Relaxed structures: Hf3Si

Films of Hf3Si with (111) faces were cut to different thicknesses. Each has the bulk's composition, and bare surfaces. The in-plane lattice was held at the bulk's, and all atoms relaxed.

Hf3Si (Pm-3m), relaxed in r2SCAN:
{"group": "Pm-3m", "cell": {"a": 4.253}, "sites": [["Hf", "3c", 0, 0.5, 0.5], ["Si", "1a", 0, 0, 0]]}

Hf3Si (Pm-3m), relaxed in PBEsol:
{"group": "Pm-3m", "cell": {"a": 4.22}, "sites": [["Hf", "3c", 0, 0.5, 0.5], ["Si", "1a", 0, 0, 0]]}

The (111) surface of Hf3Si (Pm-3m), 4.9 Å film, relaxed in r2SCAN:
8
Lattice="6.0152 0 0 -3.0076 5.2093 0 0 0 15.4365" pbc="T T F"
Hf 0 1.76 6.534
Hf -1.484 4.329 6.534
Hf 1.484 4.329 6.534
Si 3.008 1.736 6.583
Hf 1.524 0.88 8.902
Hf 4.491 0.88 8.902
Hf 3.008 3.45 8.902
Si 0 3.473 8.854

The (111) surface of Hf3Si (Pm-3m), 4.9 Å film, relaxed in PBEsol:
8
Lattice="5.9679 0 0 -2.9839 5.1683 0 0 0 15.4365" pbc="T T F"
Hf 0 1.745 6.555
Si 2.984 1.723 6.569
Hf -1.473 4.296 6.555
Hf 1.473 4.296 6.555
Hf 1.511 0.873 8.882
Hf 4.457 0.873 8.882
Si 0 3.446 8.867
Hf 2.984 3.423 8.882

The (111) surface of Hf3Si (Pm-3m), 7.3 Å film, relaxed in r2SCAN:
12
Lattice="6.0152 0 0 -3.0076 5.2093 0 0 0 17.8729" pbc="T T F"
Si 3.008 1.736 6.515
Hf 0 1.767 6.542
Hf -1.477 4.326 6.542
Hf 1.477 4.326 6.542
Hf 1.504 0.868 8.936
Hf 4.511 0.868 8.936
Si 0 3.473 8.936
Hf 3.008 3.473 8.936
Hf -1.477 2.62 11.331
Hf 1.477 2.62 11.331
Hf 0 5.179 11.331
Si 0 0 11.358

The (111) surface of Hf3Si (Pm-3m), 7.3 Å film, relaxed in PBEsol:
12
Lattice="5.9679 0 0 -2.9839 5.1683 0 0 0 17.8729" pbc="T T F"
Si 2.984 1.723 6.516
Hf 0 1.759 6.571
Hf -1.461 4.289 6.571
Hf 1.461 4.289 6.571
Hf 1.492 0.861 8.936
Hf 4.476 0.861 8.936
Si 0 3.446 8.936
Hf 2.984 3.446 8.936
Hf -1.461 2.602 11.302
Hf 1.461 2.602 11.302
Hf 0 5.132 11.302
Si 0 0 11.357

The (111) surface of Hf3Si (Pm-3m), 9.7 Å film, relaxed in r2SCAN:
16
Lattice="6.0152 0 0 -3.0076 5.2093 0 0 0 20.3094" pbc="T T F"
Si 3.008 1.736 6.506
Hf 0 1.771 6.54
Hf -1.474 4.324 6.54
Hf 1.474 4.324 6.54
Hf 1.492 0.862 8.936
Hf 4.523 0.862 8.936
Si 0 3.473 8.897
Hf 3.008 3.486 8.936
Si 0 0 11.413
Hf -1.492 2.611 11.374
Hf 1.492 2.611 11.374
Hf 0 5.196 11.374
Hf 0 1.702 13.769
Si 3.008 1.736 13.803
Hf -1.534 4.358 13.769
Hf 1.534 4.358 13.769

The (111) surface of Hf3Si (Pm-3m), 9.7 Å film, relaxed in PBEsol:
16
Lattice="5.9679 0 0 -2.9839 5.1683 0 0 0 20.3094" pbc="T T F"
Si 2.984 1.723 6.502
Hf 0 1.763 6.586
Hf -1.457 4.287 6.586
Hf 1.457 4.287 6.586
Si 0 3.446 8.909
Hf 1.48 0.855 8.95
Hf 4.488 0.855 8.95
Hf 2.984 3.459 8.95
Si 0 0 11.4
Hf -1.48 2.591 11.359
Hf 1.48 2.591 11.359
Hf 0 5.155 11.359
Hf 0 1.683 13.723
Hf -1.527 4.327 13.723
Hf 1.527 4.327 13.723
Si 2.984 1.723 13.807

The (111) surface of Hf3Si (Pm-3m), 12.2 Å film, relaxed in r2SCAN:
20
Lattice="6.0152 0 0 -3.0076 5.2093 0 0 0 22.7459" pbc="T T F"
Si 3.008 1.736 6.521
Hf 0 1.773 6.525
Hf -1.473 4.323 6.525
Hf 1.473 4.323 6.525
Hf 1.487 0.859 8.928
Hf 4.528 0.859 8.928
Si 0 3.473 8.882
Hf 3.008 3.492 8.928
Si 0 0 11.373
Hf 3.008 0 11.373
Hf -1.504 2.605 11.373
Hf 1.504 2.605 11.373
Hf 0 1.717 13.817
Hf -1.52 4.351 13.817
Hf 1.52 4.351 13.817
Si 3.008 1.736 13.864
Hf 1.535 0.886 16.221
Hf 4.48 0.886 16.221
Hf 3.008 3.437 16.221
Si 0 3.473 16.224

The (111) surface of Hf3Si (Pm-3m), 12.2 Å film, relaxed in PBEsol:
20
Lattice="5.9679 0 0 -2.9839 5.1683 0 0 0 22.7459" pbc="T T F"
Si 2.984 1.723 6.528
Hf 0 1.765 6.581
Hf -1.456 4.286 6.581
Hf 1.456 4.286 6.581
Si 0 3.446 8.905
Hf 1.475 0.851 8.955
Hf 4.493 0.851 8.955
Hf 2.984 3.465 8.955
Si 0 0 11.373
Hf 2.984 0 11.373
Hf -1.492 2.584 11.373
Hf 1.492 2.584 11.373
Hf 0 1.703 13.791
Si 2.984 1.723 13.841
Hf -1.509 4.317 13.791
Hf 1.509 4.317 13.791
Hf 1.528 0.882 16.165
Hf 4.439 0.882 16.165
Si 0 3.446 16.218
Hf 2.984 3.404 16.165
